Relaxed structures from a DFT study of Si on Al's site next to a vacancy of Al in Al2O3 (R-3c)

They can include metastable forms, forms that only their symmetry keeps from distorting, and reference structures, such as a clean host or a free molecule. Many lattices were held, and may come from another functional. Learned potentials proposed many of the starting structures, and made any amorphous part.

A supercell with the defect (30 Al, 48 O and 1 Si atoms, charge -2), relaxed in r2SCAN:
79
Lattice="4.7596 8.2438 0 9.5191 0 0 4.7596 -2.7479 -8.6642" pbc="T T T"
Al 14.382 -0.083 -8.419
Al 9.395 -0.049 -8.419
Al 16.658 4.122 -8.419
Al 11.918 4.253 -8.419
O 10.401 -1.414 -7.649
O 12.646 -0.126 -7.598
O 10.225 1.478 -7.597
O 15.06 1.473 -7.648
O 8.058 2.758 -7.562
O 12.823 2.771 -7.598
O 15.017 4.007 -7.561
O 10.232 4.063 -7.647
O 17.378 5.602 -7.561
O 5.67 -1.364 -7.42
O 7.881 -0.107 -7.42
O 12.624 5.595 -7.421
Al 7.14 1.377 -6.717
Al 9.515 5.496 -6.717
Al 14.28 5.493 -6.717
Al 11.899 1.374 -6.57
Si 7.139 -1.374 -6.429
Al 11.898 -1.364 -6.277
Al 9.528 2.743 -6.277
Al 14.27 2.742 -6.277
O 11.119 0.037 -5.537
O 13.447 1.367 -5.537
O 11.131 2.716 -5.536
O 3.992 -1.481 -5.353
O 8.716 -1.474 -5.431
O 6.437 0.04 -5.432
O 8.622 1.405 -5.352
O 6.427 2.622 -5.427
O 13.565 4.197 -5.354
O 8.794 4.254 -5.427
O 15.717 5.489 -5.427
O 11.025 5.554 -5.432
Al 4.646 0.081 -4.567
Al 9.646 0.058 -4.568
Al 11.886 3.983 -4.568
Al 7.139 4.122 -4.577
Al 7.163 1.335 -4.107
Al 9.54 5.536 -4.107
Al 14.233 5.495 -4.107
O 5.513 1.258 -3.291
O 7.856 2.859 -3.254
O 5.685 4.133 -3.254
O 10.432 4.146 -3.292
O 7.875 5.375 -3.253
O 14.991 6.963 -3.291
O 8.064 -0.002 -3.224
O 12.623 5.383 -3.224
O 10.247 6.987 -3.224
O 3.303 0.004 -3.131
O 10.25 1.258 -3.13
O 12.622 2.86 -3.131
Al 4.809 2.747 -2.418
Al 9.496 2.791 -2.418
Al 7.113 6.828 -2.418
Al 11.898 6.87 -2.411
Al 11.899 1.374 -2.172
Al 4.79 -0.038 -1.912
Al 9.471 -0.008 -1.913
Al 7.14 4.122 -1.913
Al 11.917 4.168 -1.912
O 1.657 -0.111 -1.2
O 4.027 1.49 -1.2
O 10.976 2.742 -1.2
O 6.432 -0.108 -1.077
O 6.215 2.748 -1.109
O 8.792 4.007 -1.109
O 6.412 5.609 -1.109
O 11.155 5.622 -1.078
O 13.351 6.849 -1.077
O 8.789 1.473 -1.038
O 4.021 4.017 -1.038
O 8.609 6.875 -1.037
Al 7.133 1.415 -0.216
Al 4.798 5.481 -0.216
Al 9.486 5.47 -0.216

A supercell with the defect (30 Al, 48 O and 1 Si atoms, charge -2), relaxed in HSE06:
79
Lattice="4.7596 8.2438 0 9.5191 0 0 4.7596 -2.7479 -8.6642" pbc="T T T"
Al 14.382 -0.084 -8.417
Al 9.394 -0.048 -8.416
Al 16.658 4.122 -8.417
Al 11.92 4.254 -8.416
O 10.4 -1.413 -7.649
O 12.646 -0.127 -7.597
O 10.224 1.478 -7.597
O 15.06 1.471 -7.649
O 8.059 2.758 -7.561
O 12.825 2.772 -7.598
O 15.017 4.006 -7.56
O 10.233 4.064 -7.648
O 17.378 5.602 -7.56
O 5.672 -1.364 -7.417
O 7.881 -0.109 -7.416
O 12.622 5.596 -7.418
Al 7.141 1.375 -6.717
Al 9.517 5.497 -6.717
Al 14.278 5.494 -6.717
Al 11.899 1.374 -6.57
Si 7.139 -1.374 -6.426
Al 11.898 -1.364 -6.276
Al 9.528 2.744 -6.276
Al 14.271 2.742 -6.276
O 11.118 0.036 -5.539
O 13.448 1.366 -5.539
O 11.131 2.718 -5.538
O 3.992 -1.48 -5.352
O 8.712 -1.475 -5.433
O 6.44 0.037 -5.433
O 8.622 1.404 -5.351
O 6.428 2.62 -5.427
O 13.564 4.197 -5.353
O 8.795 4.255 -5.427
O 15.716 5.489 -5.427
O 11.027 5.559 -5.432
Al 4.648 0.082 -4.569
Al 9.646 0.056 -4.57
Al 11.884 3.985 -4.57
Al 7.139 4.122 -4.578
Al 7.164 1.335 -4.105
Al 9.54 5.537 -4.105
Al 14.232 5.494 -4.106
O 5.514 1.257 -3.293
O 7.856 2.86 -3.254
O 5.685 4.132 -3.254
O 10.432 4.147 -3.294
O 7.874 5.375 -3.254
O 14.989 6.963 -3.293
O 8.064 -0.003 -3.224
O 12.623 5.383 -3.223
O 10.247 6.987 -3.223
O 3.304 0.004 -3.129
O 10.249 1.257 -3.129
O 12.622 2.861 -3.13
Al 4.809 2.746 -2.418
Al 9.497 2.792 -2.419
Al 7.112 6.828 -2.419
Al 11.898 6.87 -2.411
Al 11.899 1.374 -2.172
Al 4.789 -0.039 -1.911
Al 9.47 -0.007 -1.912
Al 7.14 4.122 -1.912
Al 11.918 4.168 -1.912
O 1.657 -0.112 -1.202
O 4.027 1.49 -1.202
O 10.975 2.743 -1.203
O 6.431 -0.108 -1.077
O 6.215 2.748 -1.109
O 8.792 4.007 -1.11
O 6.412 5.609 -1.109
O 11.156 5.622 -1.077
O 13.351 6.849 -1.077
O 8.789 1.473 -1.036
O 4.022 4.017 -1.036
O 8.609 6.874 -1.036
Al 7.133 1.416 -0.217
Al 4.799 5.481 -0.217
Al 9.486 5.469 -0.217

A supercell with the defect (30 Al, 48 O and 1 Si atoms, charge -2), relaxed in PBEsol:
79
Lattice="4.7596 8.2438 0 9.5191 0 0 4.7596 -2.7479 -8.6642" pbc="T T T"
Al 9.397 -0.05 -8.417
Al 14.383 -0.08 -8.418
Al 16.658 4.122 -8.419
Al 11.916 4.252 -8.418
O 10.404 -1.416 -7.648
O 12.647 -0.123 -7.598
O 10.226 1.475 -7.598
O 15.06 1.477 -7.648
O 8.059 2.757 -7.564
O 12.82 2.771 -7.598
O 15.016 4.006 -7.562
O 10.229 4.062 -7.647
O 17.378 5.603 -7.563
O 5.672 -1.365 -7.423
O 7.88 -0.108 -7.423
O 12.624 5.597 -7.424
Al 7.142 1.377 -6.718
Al 9.515 5.497 -6.718
Al 14.279 5.492 -6.718
Al 11.899 1.374 -6.575
Si 7.139 -1.374 -6.423
Al 11.897 -1.364 -6.276
Al 9.529 2.744 -6.276
Al 14.271 2.741 -6.276
O 11.122 0.04 -5.534
O 13.444 1.368 -5.534
O 11.132 2.713 -5.533
O 3.993 -1.485 -5.354
O 8.716 -1.472 -5.43
O 6.436 0.038 -5.429
O 8.619 1.407 -5.353
O 6.426 2.62 -5.425
O 13.568 4.199 -5.354
O 8.795 4.253 -5.425
O 15.717 5.491 -5.424
O 11.028 5.554 -5.429
Al 4.646 0.078 -4.569
Al 9.643 0.059 -4.57
Al 11.888 3.985 -4.57
Al 7.139 4.122 -4.577
Al 7.161 1.336 -4.104
Al 9.541 5.534 -4.104
Al 14.235 5.497 -4.104
O 5.511 1.258 -3.287
O 7.852 2.859 -3.252
O 5.687 4.136 -3.252
O 10.433 4.145 -3.288
O 7.877 5.372 -3.252
O 14.99 6.965 -3.287
O 8.068 -0.004 -3.229
O 12.621 5.38 -3.228
O 10.246 6.991 -3.228
O 3.302 0.008 -3.137
O 10.254 1.257 -3.138
O 12.62 2.858 -3.138
Al 4.805 2.75 -2.419
Al 9.495 2.786 -2.42
Al 7.118 6.829 -2.419
Al 11.898 6.87 -2.416
Al 11.899 1.374 -2.172
Al 4.791 -0.033 -1.91
Al 9.474 -0.011 -1.911
Al 7.14 4.122 -1.908
Al 11.912 4.166 -1.911
O 1.659 -0.109 -1.192
O 4.023 1.491 -1.192
O 10.977 2.739 -1.193
O 6.435 -0.108 -1.079
O 6.211 2.749 -1.104
O 8.794 4.002 -1.105
O 6.415 5.613 -1.105
O 11.153 5.625 -1.08
O 13.35 6.846 -1.079
O 8.79 1.474 -1.042
O 4.022 4.015 -1.042
O 8.608 6.875 -1.041
Al 7.134 1.414 -0.219
Al 4.797 5.48 -0.219
Al 9.486 5.471 -0.219

A supercell with the defect (30 Al, 48 O and 1 Si atoms, charge -2), relaxed in RPBE:
79
Lattice="4.7596 8.2438 0 9.5191 0 0 4.7596 -2.7479 -8.6642" pbc="T T T"
Al 9.396 -0.051 -8.417
Al 14.383 -0.081 -8.418
Al 16.658 4.122 -8.419
Al 11.916 4.253 -8.418
O 10.401 -1.413 -7.646
O 12.65 -0.118 -7.598
O 10.23 1.47 -7.598
O 15.06 1.473 -7.646
O 8.056 2.757 -7.564
O 12.814 2.771 -7.598
O 15.017 4.01 -7.563
O 10.233 4.063 -7.645
O 17.381 5.6 -7.563
O 5.672 -1.369 -7.432
O 7.876 -0.106 -7.431
O 12.627 5.599 -7.433
Al 7.141 1.376 -6.718
Al 9.516 5.497 -6.718
Al 14.279 5.493 -6.719
Al 11.899 1.374 -6.572
Si 7.139 -1.374 -6.43
Al 11.898 -1.363 -6.275
Al 9.53 2.743 -6.275
Al 14.269 2.741 -6.275
O 11.126 0.038 -5.526
O 13.442 1.372 -5.526
O 11.129 2.709 -5.525
O 3.993 -1.481 -5.356
O 8.715 -1.466 -5.431
O 6.431 0.035 -5.431
O 8.622 1.405 -5.355
O 6.424 2.624 -5.425
O 8.793 4.249 -5.425
O 13.564 4.197 -5.356
O 15.722 5.491 -5.424
O 11.033 5.551 -5.43
Al 4.646 0.079 -4.57
Al 9.644 0.059 -4.57
Al 11.887 3.984 -4.571
Al 7.139 4.122 -4.577
Al 7.16 1.336 -4.105
Al 9.541 5.533 -4.105
Al 14.235 5.497 -4.105
O 5.513 1.261 -3.286
O 7.854 2.855 -3.252
O 5.682 4.136 -3.252
O 10.429 4.144 -3.287
O 7.879 5.376 -3.252
O 14.993 6.962 -3.286
O 8.064 -0.003 -3.229
O 12.623 5.383 -3.229
O 10.248 6.988 -3.229
O 3.296 0.008 -3.145
O 10.257 1.263 -3.145
O 12.623 2.852 -3.145
Al 4.805 2.749 -2.419
Al 9.496 2.786 -2.419
Al 7.117 6.83 -2.419
Al 11.898 6.87 -2.415
Al 11.899 1.374 -2.172
Al 4.791 -0.033 -1.911
Al 9.475 -0.011 -1.912
Al 7.14 4.122 -1.908
Al 11.913 4.166 -1.912
O 1.656 -0.102 -1.185
O 4.019 1.485 -1.185
O 10.984 2.739 -1.185
O 6.433 -0.103 -1.079
O 6.215 2.748 -1.104
O 8.792 4.006 -1.105
O 6.413 5.61 -1.105
O 11.151 5.621 -1.079
O 13.355 6.846 -1.079
O 8.789 1.47 -1.042
O 4.02 4.018 -1.042
O 8.611 6.876 -1.042
Al 7.135 1.415 -0.218
Al 4.797 5.479 -0.218
Al 9.485 5.472 -0.218
